Relaxed structures from a DFT study of a neutral Ga atom on Si's site in clean Si(001)-2×1, with its top layer of Ge

They can include metastable forms and reference structures, such as a clean host or a free molecule. Learned potentials proposed many of the starting structures, and made any amorphous part.

A slab (GaGe16H32Si207, net moment 0.9 μB), relaxed in r2SCAN+rVV10 with the first 64 atoms held:
256
Lattice="15.3748 0 0 0 15.3748 0 0 0 32.5" pbc="T T F"
H 1.133 1.922 6
H 2.711 1.922 6
H 4.977 1.922 6
H 6.554 1.922 6
H 8.82 1.922 6
H 10.398 1.922 6
H 12.664 1.922 6
H 14.242 1.922 6
H 1.133 5.766 6
H 2.711 5.766 6
H 4.977 5.766 6
H 6.554 5.766 6
H 8.82 5.766 6
H 10.398 5.766 6
H 12.664 5.766 6
H 14.242 5.766 6
H 1.133 9.609 6
H 2.711 9.609 6
H 4.977 9.609 6
H 6.554 9.609 6
H 8.82 9.609 6
H 10.398 9.609 6
H 12.664 9.609 6
H 14.242 9.609 6
H 1.133 13.453 6
H 2.711 13.453 6
H 4.977 13.453 6
H 6.554 13.453 6
H 8.82 13.453 6
H 10.398 13.453 6
H 12.664 13.453 6
H 14.242 13.453 6
Si 0 1.922 6.968
Si 3.844 1.922 6.968
Si 7.687 1.922 6.968
Si 11.531 1.922 6.968
Si 0 5.766 6.968
Si 3.844 5.766 6.968
Si 7.687 5.766 6.968
Si 11.531 5.766 6.968
Si 0 9.609 6.968
Si 3.844 9.609 6.968
Si 7.687 9.609 6.968
Si 11.531 9.609 6.968
Si 0 13.453 6.968
Si 3.844 13.453 6.968
Si 7.687 13.453 6.968
Si 11.531 13.453 6.968
Si 0 0 8.327
Si 3.844 0 8.327
Si 7.687 0 8.327
Si 11.531 0 8.327
Si 0 3.844 8.327
Si 3.844 3.844 8.327
Si 7.687 3.844 8.327
Si 11.531 3.844 8.327
Si 0 7.687 8.327
Si 3.844 7.687 8.327
Si 7.687 7.687 8.327
Si 11.531 7.687 8.327
Si 0 11.531 8.327
Si 3.844 11.531 8.327
Si 7.687 11.531 8.327
Si 11.531 11.531 8.327
Si 1.922 0 9.682
Si 5.765 0 9.687
Si 9.609 0 9.682
Si 13.453 0 9.685
Si 1.922 3.844 9.682
Si 5.766 3.844 9.688
Si 9.609 3.844 9.682
Si 13.453 3.844 9.687
Si 1.922 7.687 9.682
Si 5.765 7.688 9.687
Si 9.609 7.688 9.682
Si 13.453 7.688 9.687
Si 1.922 11.531 9.682
Si 5.766 11.531 9.687
Si 9.609 11.531 9.682
Si 13.453 11.531 9.687
Si 1.923 1.922 11.038
Si 5.766 1.922 11.048
Si 9.609 1.922 11.039
Si 13.453 1.92 11.045
Si 1.922 5.765 11.038
Si 5.766 5.766 11.048
Si 9.609 5.766 11.039
Si 13.453 5.766 11.047
Si 1.923 9.609 11.038
Si 5.766 9.609 11.048
Si 9.609 9.609 11.038
Si 13.453 9.609 11.047
Si 1.923 13.453 11.039
Si 5.766 13.453 11.047
Si 9.609 13.453 11.039
Si 13.453 13.455 11.045
Si 0.005 1.919 12.399
Si 3.839 1.923 12.403
Si 7.692 1.923 12.403
Si 11.526 1.921 12.4
Si 0.005 5.765 12.401
Si 3.838 5.767 12.402
Si 7.692 5.767 12.403
Si 11.525 5.767 12.402
Si 0.006 9.609 12.401
Si 3.838 9.609 12.403
Si 7.693 9.609 12.402
Si 11.525 9.61 12.402
Si 0.005 13.455 12.4
Si 3.84 13.453 12.403
Si 7.692 13.453 12.403
Si 11.527 13.456 12.4
Si 0.015 0 13.762
Si 3.84 0 13.762
Si 7.7 0 13.762
Si 11.526 0.001 13.762
Si 0.003 3.84 13.756
Si 3.833 3.845 13.761
Si 7.693 3.845 13.761
Si 11.521 3.842 13.756
Si 0.013 7.687 13.76
Si 3.839 7.688 13.762
Si 7.7 7.688 13.762
Si 11.526 7.689 13.761
Si 0.004 11.533 13.756
Si 3.833 11.53 13.761
Si 7.693 11.53 13.761
Si 11.522 11.534 13.756
Si 1.929 0 15.142
Si 5.771 0.001 15.104
Si 9.613 0.001 15.141
Si 13.459 0.001 15.101
Si 1.914 3.841 15.131
Si 5.761 3.85 15.105
Si 9.608 3.842 15.133
Si 13.448 3.845 15.099
Si 1.926 7.688 15.139
Si 5.769 7.688 15.104
Si 9.613 7.689 15.14
Si 13.458 7.689 15.101
Si 1.915 11.535 15.132
Si 5.762 11.526 15.105
Si 9.609 11.535 15.133
Si 13.45 11.531 15.099
Si 13.455 13.452 16.449
Si 1.926 1.925 16.505
Si 5.768 1.925 16.452
Si 9.609 1.924 16.505
Si 13.455 1.924 16.451
Si 1.918 5.759 16.497
Si 5.766 5.77 16.46
Si 9.613 5.76 16.499
Si 13.453 5.766 16.452
Si 1.919 9.617 16.498
Si 5.766 9.605 16.461
Si 9.613 9.617 16.499
Si 13.454 9.61 16.453
Si 5.768 13.45 16.452
Si 1.926 13.451 16.506
Si 9.609 13.452 16.506
Si 3.876 1.93 17.841
Si 7.66 1.927 17.841
Si 11.559 1.926 17.835
Si 15.35 1.925 17.835
Si 3.858 5.774 17.831
Si 7.67 5.779 17.834
Si 11.558 5.769 17.836
Si 15.347 5.77 17.836
Si 3.859 9.603 17.833
Si 7.672 9.6 17.835
Si 11.559 9.608 17.837
Si 15.349 9.608 17.837
Si 3.877 13.447 17.841
Si 7.659 13.45 17.841
Si 11.561 13.45 17.834
Si 15.349 13.453 17.835
Si 3.876 0.001 19.191
Si 7.624 0 19.198
Si 11.558 -0.001 19.186
Si 15.314 0.002 19.19
Si 11.598 3.848 19.195
Si 15.353 3.848 19.194
Si 3.916 3.855 19.2
Si 7.661 3.854 19.196
Si 3.849 7.687 19.187
Si 7.636 7.688 19.196
Si 11.561 7.688 19.201
Si 15.3 7.689 19.202
Si 3.917 11.522 19.201
Si 7.661 11.522 19.197
Si 11.597 11.529 19.196
Si 15.353 11.531 19.195
Si 1.891 7.69 20.448
Si 1.905 0.003 20.453
Si 9.591 -0.001 20.457
Si 9.632 3.85 20.459
Si 1.949 3.851 20.461
Si 9.588 7.689 20.452
Si 1.951 11.53 20.462
Si 9.633 11.528 20.46
Si 5.742 0.002 20.647
Si 13.429 0.002 20.631
Si 13.481 3.848 20.64
Si 13.424 7.689 20.641
Si 13.482 11.531 20.641
Si 5.795 3.852 20.656
Ga 5.729 7.693 20.656
Si 5.797 11.528 20.658
Si 1.922 1.923 21.794
Si 9.615 1.923 21.793
Si 1.931 5.773 21.806
Si 9.603 5.769 21.806
Si 1.93 9.608 21.806
Si 9.603 9.608 21.806
Si 1.923 13.459 21.795
Si 9.614 13.451 21.798
Si 5.77 1.922 22.041
Si 13.456 1.921 22.023
Si 13.453 5.769 22.033
Si 13.453 9.61 22.034
Si 5.77 13.457 22.041
Si 13.456 13.459 22.023
Si 5.765 5.739 22.085
Si 5.766 9.639 22.09
Si 0.076 1.792 23.291
Si 7.778 1.808 23.297
Si 11.461 2.049 23.294
Si 3.763 2.06 23.298
Si 3.766 5.623 23.323
Si 11.455 5.639 23.301
Si 0.077 5.894 23.301
Si 7.761 5.888 23.324
Si 0.076 9.483 23.303
Si 7.766 9.509 23.324
Si 11.455 9.739 23.302
Si 3.765 9.757 23.324
Si 3.765 13.318 23.301
Si 11.463 13.331 23.295
Si 0.077 13.584 23.29
Si 7.775 13.585 23.304
Ge 2.888 0.001 24.102
Ge 10.596 0.003 24.112
Ge 0.923 3.84 24.119
Ge 8.671 3.847 24.134
Ge 2.9 7.689 24.122
Ge 10.596 7.69 24.122
Ge 0.923 11.536 24.12
Ge 8.671 11.548 24.141
Ge 0.513 0.001 24.909
Ge 8.222 0.01 24.918
Ge 3.286 3.831 24.935
Ge 11.049 3.84 24.917
Ge 0.521 7.688 24.909
Ge 8.223 7.695 24.925
Ge 3.286 11.547 24.936
Ge 11.051 11.543 24.917

A slab (GaGe16H32Si207, net moment 1 μB), relaxed in r2SCAN+rVV10 with the first 64 atoms held:
256
Lattice="15.3748 0 0 0 15.3748 0 0 0 32.5" pbc="T T F"
H 1.133 1.922 6
H 2.711 1.922 6
H 4.977 1.922 6
H 6.554 1.922 6
H 8.82 1.922 6
H 10.398 1.922 6
H 12.664 1.922 6
H 14.242 1.922 6
H 1.133 5.766 6
H 2.711 5.766 6
H 4.977 5.766 6
H 6.554 5.766 6
H 8.82 5.766 6
H 10.398 5.766 6
H 12.664 5.766 6
H 14.242 5.766 6
H 1.133 9.609 6
H 2.711 9.609 6
H 4.977 9.609 6
H 6.554 9.609 6
H 8.82 9.609 6
H 10.398 9.609 6
H 12.664 9.609 6
H 14.242 9.609 6
H 1.133 13.453 6
H 2.711 13.453 6
H 4.977 13.453 6
H 6.554 13.453 6
H 8.82 13.453 6
H 10.398 13.453 6
H 12.664 13.453 6
H 14.242 13.453 6
Si 0 1.922 6.968
Si 3.844 1.922 6.968
Si 7.687 1.922 6.968
Si 11.531 1.922 6.968
Si 0 5.766 6.968
Si 3.844 5.766 6.968
Si 7.687 5.766 6.968
Si 11.531 5.766 6.968
Si 0 9.609 6.968
Si 3.844 9.609 6.968
Si 7.687 9.609 6.968
Si 11.531 9.609 6.968
Si 0 13.453 6.968
Si 3.844 13.453 6.968
Si 7.687 13.453 6.968
Si 11.531 13.453 6.968
Si 0 0 8.327
Si 3.844 0 8.327
Si 7.687 0 8.327
Si 11.531 0 8.327
Si 0 3.844 8.327
Si 3.844 3.844 8.327
Si 7.687 3.844 8.327
Si 11.531 3.844 8.327
Si 0 7.687 8.327
Si 3.844 7.687 8.327
Si 7.687 7.687 8.327
Si 11.531 7.687 8.327
Si 0 11.531 8.327
Si 3.844 11.531 8.327
Si 7.687 11.531 8.327
Si 11.531 11.531 8.327
Si 1.922 0.001 9.68
Si 5.766 0 9.688
Si 9.609 0 9.682
Si 13.452 0 9.688
Si 1.922 3.844 9.681
Si 5.766 3.843 9.687
Si 9.609 3.844 9.682
Si 13.452 3.843 9.687
Si 1.922 7.688 9.68
Si 5.766 7.687 9.687
Si 9.609 7.687 9.681
Si 13.453 7.687 9.687
Si 1.922 11.531 9.682
Si 5.766 11.531 9.687
Si 9.609 11.531 9.682
Si 13.453 11.531 9.687
Si 1.923 1.922 11.037
Si 5.767 1.922 11.048
Si 9.609 1.922 11.038
Si 13.451 1.922 11.048
Si 1.921 5.766 11.035
Si 5.767 5.766 11.047
Si 9.609 5.766 11.037
Si 13.451 5.765 11.047
Si 1.922 9.608 11.037
Si 5.766 9.608 11.048
Si 9.609 9.609 11.038
Si 13.452 9.608 11.048
Si 1.922 13.455 11.036
Si 5.767 13.452 11.049
Si 9.609 13.453 11.038
Si 13.452 13.453 11.049
Si 0.005 1.92 12.399
Si 3.839 1.922 12.401
Si 7.694 1.923 12.404
Si 11.524 1.924 12.404
Si 0.005 5.765 12.399
Si 3.837 5.767 12.398
Si 7.694 5.766 12.402
Si 11.524 5.767 12.402
Si 0.005 9.607 12.4
Si 3.838 9.607 12.4
Si 7.694 9.607 12.403
Si 11.525 9.608 12.403
Si 0.007 13.455 12.4
Si 3.837 13.454 12.4
Si 7.695 13.452 12.404
Si 11.524 13.452 12.404
Si 0.004 0.001 13.761
Si 3.831 0 13.761
Si 7.694 0 13.762
Si 11.516 0.001 13.762
Si 0.011 3.843 13.755
Si 3.839 3.846 13.757
Si 7.702 3.846 13.763
Si 11.522 3.847 13.763
Si 0.005 7.685 13.76
Si 3.833 7.685 13.76
Si 7.695 7.686 13.764
Si 11.517 7.687 13.763
Si 0.015 11.531 13.754
Si 3.837 11.53 13.756
Si 7.702 11.528 13.762
Si 11.524 11.53 13.762
Si 5.762 0.003 15.102
Si 9.604 0.002 15.143
Si 13.446 0.005 15.103
Si 1.925 3.838 15.13
Si 13.457 3.848 15.096
Si 5.77 3.852 15.098
Si 9.612 3.854 15.147
Si 1.918 7.68 15.136
Si 5.762 7.685 15.103
Si 9.606 7.686 15.146
Si 13.449 7.687 15.101
Si 1.926 11.524 15.135
Si 5.767 11.529 15.094
Si 9.613 11.523 15.146
Si 13.462 11.534 15.093
Si 1.916 15.371 15.138
Si 5.761 1.932 16.446
Si 5.768 9.61 16.448
Si 13.458 9.616 16.442
Si 5.764 13.449 16.444
Si 13.452 13.454 16.447
Si 1.918 1.92 16.501
Si 9.606 1.928 16.507
Si 13.446 1.931 16.452
Si 1.923 5.755 16.499
Si 5.776 5.767 16.461
Si 9.61 5.773 16.526
Si 13.45 5.765 16.454
Si 1.924 9.601 16.503
Si 9.612 9.602 16.52
Si 1.919 13.445 16.502
Si 9.608 13.45 16.505
Si 3.868 1.917 17.832
Si 7.651 1.942 17.833
Si 11.553 1.94 17.843
Si 15.343 1.922 17.833
Si 3.871 5.751 17.831
Si 15.35 5.754 17.831
Si 3.875 9.592 17.834
Si 7.653 9.595 17.843
Si 11.577 9.602 17.837
Si 15.349 9.598 17.833
Si 3.87 13.443 17.83
Si 7.655 13.448 17.833
Si 15.344 13.443 17.835
Si 11.56 13.457 17.835
Si 7.663 5.789 17.866
Si 11.564 5.785 17.854
Si 7.639 0.01 19.167
Si 11.588 0.01 19.187
Si 3.866 3.834 19.198
Si 15.304 3.838 19.199
Si 7.624 3.857 19.212
Si 11.543 3.863 19.214
Si -0.001 7.672 19.189
Si 3.903 7.665 19.193
Si 7.661 7.708 19.242
Si 11.642 7.707 19.213
Si 3.867 11.517 19.185
Si 7.623 11.521 19.192
Si 11.564 11.53 19.187
Si 15.31 11.517 19.193
Si 3.896 15.366 19.185
Si 15.344 15.371 19.184
Si 9.603 0.051 20.421
Si 1.894 3.835 20.463
Si 9.577 3.875 20.5
Si 1.954 7.674 20.46
Ga 9.676 7.708 20.527
Si 1.9 11.521 20.457
Si 9.592 11.582 20.452
Si 1.936 15.368 20.455
Si 5.735 3.827 20.65
Si 5.774 7.648 20.635
Si 13.518 7.662 20.631
Si 5.738 11.511 20.632
Si 13.428 11.515 20.642
Si 5.778 15.367 20.626
Si 13.475 15.372 20.63
Si 13.423 3.834 20.65
Si 9.613 13.522 21.739
Si 1.914 1.911 21.802
Si 9.601 1.93 21.792
Si 1.925 5.756 21.805
Si 1.926 9.598 21.796
Si 1.913 13.445 21.793
Si 9.607 5.751 21.915
Si 9.65 9.775 21.912
Si 5.758 1.897 22.034
Si 13.446 1.908 22.034
Si 13.462 5.751 22.047
Si 5.722 9.574 22.006
Si 13.49 9.575 22.02
Si 5.731 13.437 22.008
Si 13.46 13.447 22.013
Si 5.769 5.736 22.056
Si 7.747 13.334 23.229
Si 11.436 13.559 23.223
Si 3.759 1.774 23.302
Si 11.438 1.765 23.282
Si 0.069 2.036 23.304
Si 7.76 1.998 23.296
Si 0.084 5.618 23.312
Si 3.765 5.872 23.311
Si 11.543 9.355 23.348
Si 3.756 9.458 23.313
Si 7.718 9.542 23.256
Si 0.094 9.72 23.304
Si 0.071 13.313 23.297
Si 3.751 13.57 23.297
Si 7.727 5.495 23.389
Si 11.49 5.834 23.373
Ge 2.901 3.823 24.12
Ge 8.634 7.53 24.135
Ge 0.946 7.667 24.122
Ge 10.764 11.432 24.054
Ge 2.902 11.515 24.111
Ge 8.648 15.336 24.106
Ge 0.931 15.361 24.113
Ge 10.613 3.806 24.178
Ge 8.339 11.437 24.585
Ge 0.524 3.823 24.92
Ge 3.322 7.665 24.925
Ge 0.524 11.52 24.911
Ge 11.027 15.318 24.903
Ge 3.31 15.359 24.917
Ge 8.199 3.716 24.996
Ge 11.006 7.618 24.965

A slab (GaGe16H32Si207, net moment 1 μB), relaxed in r2SCAN+rVV10 with the first 64 atoms held:
256
Lattice="15.3748 0 0 0 15.3748 0 0 0 32.5" pbc="T T F"
H 1.133 1.922 6
H 2.711 1.922 6
H 4.977 1.922 6
H 6.554 1.922 6
H 8.82 1.922 6
H 10.398 1.922 6
H 12.664 1.922 6
H 14.242 1.922 6
H 1.133 5.766 6
H 2.711 5.766 6
H 4.977 5.766 6
H 6.554 5.766 6
H 8.82 5.766 6
H 10.398 5.766 6
H 12.664 5.766 6
H 14.242 5.766 6
H 1.133 9.609 6
H 2.711 9.609 6
H 4.977 9.609 6
H 6.554 9.609 6
H 8.82 9.609 6
H 10.398 9.609 6
H 12.664 9.609 6
H 14.242 9.609 6
H 1.133 13.453 6
H 2.711 13.453 6
H 4.977 13.453 6
H 6.554 13.453 6
H 8.82 13.453 6
H 10.398 13.453 6
H 12.664 13.453 6
H 14.242 13.453 6
Si 0 1.922 6.968
Si 3.844 1.922 6.968
Si 7.687 1.922 6.968
Si 11.531 1.922 6.968
Si 0 5.766 6.968
Si 3.844 5.766 6.968
Si 7.687 5.766 6.968
Si 11.531 5.766 6.968
Si 0 9.609 6.968
Si 3.844 9.609 6.968
Si 7.687 9.609 6.968
Si 11.531 9.609 6.968
Si 0 13.453 6.968
Si 3.844 13.453 6.968
Si 7.687 13.453 6.968
Si 11.531 13.453 6.968
Si 0 0 8.327
Si 3.844 0 8.327
Si 7.687 0 8.327
Si 11.531 0 8.327
Si 0 3.844 8.327
Si 3.844 3.844 8.327
Si 7.687 3.844 8.327
Si 11.531 3.844 8.327
Si 0 7.687 8.327
Si 3.844 7.687 8.327
Si 7.687 7.687 8.327
Si 11.531 7.687 8.327
Si 0 11.531 8.327
Si 3.844 11.531 8.327
Si 7.687 11.531 8.327
Si 11.531 11.531 8.327
Si 1.921 -0.001 9.68
Si 5.766 0 9.687
Si 9.609 0 9.682
Si 13.452 0 9.688
Si 1.922 3.843 9.682
Si 5.766 3.844 9.687
Si 9.61 3.844 9.682
Si 13.453 3.844 9.688
Si 1.922 7.687 9.68
Si 5.766 7.688 9.687
Si 9.609 7.687 9.681
Si 13.452 7.688 9.687
Si 1.922 11.531 9.681
Si 5.766 11.531 9.687
Si 9.609 11.531 9.682
Si 13.453 11.531 9.687
Si 1.922 1.919 11.036
Si 5.767 1.922 11.049
Si 9.609 1.922 11.038
Si 13.452 1.922 11.049
Si 1.922 5.766 11.037
Si 5.767 5.766 11.048
Si 9.609 5.766 11.038
Si 13.452 5.766 11.048
Si 1.922 9.608 11.035
Si 5.767 9.609 11.047
Si 9.609 9.609 11.037
Si 13.452 9.609 11.047
Si 1.921 13.452 11.038
Si 5.767 13.453 11.048
Si 9.609 13.453 11.038
Si 13.451 13.453 11.048
Si 0.006 1.921 12.4
Si 3.837 1.92 12.4
Si 7.695 1.922 12.404
Si 11.524 1.923 12.404
Si 0.006 5.768 12.4
Si 3.838 5.768 12.4
Si 7.694 5.767 12.403
Si 11.525 5.768 12.403
Si 0.006 9.608 12.398
Si 3.838 9.61 12.399
Si 7.694 9.608 12.402
Si 11.524 9.608 12.402
Si 0.004 13.453 12.401
Si 3.838 13.454 12.399
Si 7.695 13.451 12.404
Si 11.524 13.452 12.404
Si 0.012 0 13.761
Si 3.84 -0.001 13.761
Si 7.702 -0.001 13.762
Si 11.525 0 13.762
Si 0.007 3.844 13.755
Si 3.829 3.843 13.754
Si 7.695 3.845 13.762
Si 11.516 3.847 13.762
Si 0.01 7.689 13.76
Si 3.839 7.69 13.76
Si 7.701 7.688 13.763
Si 11.523 7.689 13.764
Si 0.004 11.528 13.757
Si 3.833 11.532 13.755
Si 7.697 11.527 13.763
Si 11.516 11.529 13.763
Si 1.927 0.004 15.138
Si 5.756 3.84 15.093
Si 13.451 3.846 15.094
Si 1.917 3.851 15.135
Si 9.605 3.852 15.146
Si 1.925 7.695 15.136
Si 5.77 7.688 15.101
Si 9.612 7.688 15.146
Si 13.456 7.689 15.103
Si 1.918 11.537 15.13
Si 5.761 11.527 15.097
Si 9.606 11.521 15.148
Si 13.448 11.522 15.098
Si 5.773 15.369 15.103
Si 9.614 15.372 15.143
Si 13.457 15.372 15.102
Si 5.766 1.921 16.447
Si 13.455 1.926 16.444
Si 5.76 5.759 16.442
Si 13.451 5.764 16.447
Si 13.457 13.443 16.446
Si 1.925 1.931 16.501
Si 9.61 1.924 16.505
Si 1.919 5.774 16.503
Si 9.606 5.772 16.52
Si 1.921 9.621 16.499
Si 5.769 9.61 16.454
Si 9.608 9.601 16.526
Si 13.442 9.607 16.462
Si 5.773 13.443 16.452
Si 9.613 13.446 16.508
Si 1.925 13.455 16.501
Si 3.875 1.933 17.834
Si 7.658 1.917 17.835
Si 11.564 1.927 17.833
Si 15.348 1.933 17.83
Si 3.869 5.778 17.832
Si 7.642 5.772 17.837
Si 11.566 5.779 17.843
Si 15.343 5.784 17.834
Si 3.868 9.622 17.831
Si 15.347 9.624 17.831
Si 7.665 13.434 17.844
Si 11.568 13.432 17.832
Si 3.876 13.453 17.832
Si 15.351 13.458 17.832
Si 7.654 9.589 17.854
Si 11.555 9.585 17.867
Si 3.874 0.005 19.183
Si 15.322 0.01 19.185
Si 7.655 3.844 19.187
Si 3.908 3.859 19.192
Si 11.595 3.853 19.192
Si 15.352 3.859 19.185
Si 3.844 7.704 19.189
Si 7.577 7.667 19.214
Si 11.557 7.664 19.242
Si 15.315 7.71 19.193
Si 3.914 11.538 19.199
Si 7.675 11.511 19.215
Si 11.594 11.518 19.213
Si 15.352 11.542 19.198
Si 7.63 15.364 19.187
Si 11.58 15.364 19.167
Si 9.615 15.319 20.421
Si 1.908 0.007 20.454
Si 9.627 3.788 20.452
Si 1.944 3.854 20.457
Si 1.89 7.701 20.459
Ga 9.542 7.662 20.529
Si 1.95 11.541 20.463
Si 9.642 11.497 20.502
Si 5.743 0.003 20.629
Si 13.44 0.009 20.626
Si 5.79 3.861 20.641
Si 13.481 3.865 20.632
Si 5.699 7.714 20.63
Si 13.444 7.728 20.634
Si 13.483 11.549 20.65
Si 5.795 11.542 20.65
Si 9.607 1.848 21.739
Si 1.931 1.93 21.793
Si 1.917 5.777 21.796
Si 1.919 9.619 21.805
Si 9.616 13.441 21.793
Si 1.929 13.464 21.801
Si 9.567 5.589 21.919
Si 9.61 9.618 21.917
Si 5.758 1.928 22.012
Si 13.488 1.938 22.007
Si 5.727 5.801 22.019
Si 13.497 5.802 22.005
Si 5.756 9.625 22.047
Si 5.771 13.468 22.034
Si 13.46 13.479 22.034
Si 13.449 9.64 22.056
Si 7.782 1.82 23.22
Si 11.472 2.046 23.229
Si 0.093 1.806 23.297
Si 3.772 2.063 23.297
Si 3.749 5.656 23.303
Si 11.502 5.838 23.255
Si 0.088 5.917 23.313
Si 7.672 6.026 23.349
Si 0.078 9.504 23.31
Si 3.76 9.759 23.312
Si 3.774 13.34 23.303
Si 11.456 13.382 23.295
Si 0.083 13.602 23.302
Si 7.779 13.615 23.284
Si 7.727 9.547 23.373
Si 11.491 9.885 23.39
Ge 2.912 0.015 24.113
Ge 10.57 0.045 24.107
Ge 0.942 3.86 24.111
Ge 8.45 3.949 24.051
Ge 2.897 7.71 24.121
Ge 10.582 7.851 24.13
Ge 0.942 11.553 24.12
Ge 8.603 11.576 24.179
Ge 10.875 3.944 24.581
Ge 0.533 0.017 24.917
Ge 8.19 0.064 24.902
Ge 3.32 3.856 24.911
Ge 0.521 7.711 24.924
Ge 3.319 11.553 24.92
Ge 8.211 7.763 24.965
Ge 11.018 11.664 24.995
